Relaxed crystal structures

C5H11N (P21/c), relaxed in r2SCAN+rVV10:
{"group": "P2_1/c", "cell": {"a": 8.44, "b": 5.138, "c": 11.792, "beta": 97.28}, "sites": [["C", "4e", 0.1298, 0.166, 0.1217], ["C", "4e", 0.1838, 0.166, 0.2503], ["C", "4e", 0.2672, 0.5889, 0.7872], ["C", "4e", 0.2708, 0.1048, 0.0568], ["C", "4e", 0.3486, 0.6497, 0.6002], ["H", "4e", 0.0375, 0.0169, 0.1016], ["H", "4e", 0.0749, 0.1474, 0.5943], ["H", "4e", 0.082, 0.1955, 0.2978], ["H", "4e", 0.1788, 0.7486, 0.7746], ["H", "4e", 0.2327, 0.0915, 0.9649], ["H", "4e", 0.2674, 0.173, 0.7716], ["H", "4e", 0.2612, 0.6914, 0.0798], ["H", "4e", 0.3122, 0.5837, 0.8784], ["H", "4e", 0.359, 0.262, 0.0705], ["H", "4e", 0.4525, 0.694, 0.5567], ["H", "4e", 0.4597, 0.698, 0.2487], ["N", "4e", 0.4012, 0.6331, 0.7226]]}

Sc7AlC6 (R3), relaxed in r2SCAN+rVV10:
{"group": "R3", "cell": {"a": 9.968, "c": 6.369}, "sites": [["Al", "3a", 0, 0, 0.06], ["Sc", "3a", 0, 0, 0.6143], ["Sc", "9b", 0.8619, 0.2385, 0.6726], ["Sc", "9b", 0.7631, 0.1296, 0.1722], ["C", "9b", 0.8248, 0.0451, 0.4669], ["C", "9b", 0.9551, 0.1621, 0.9488]]}
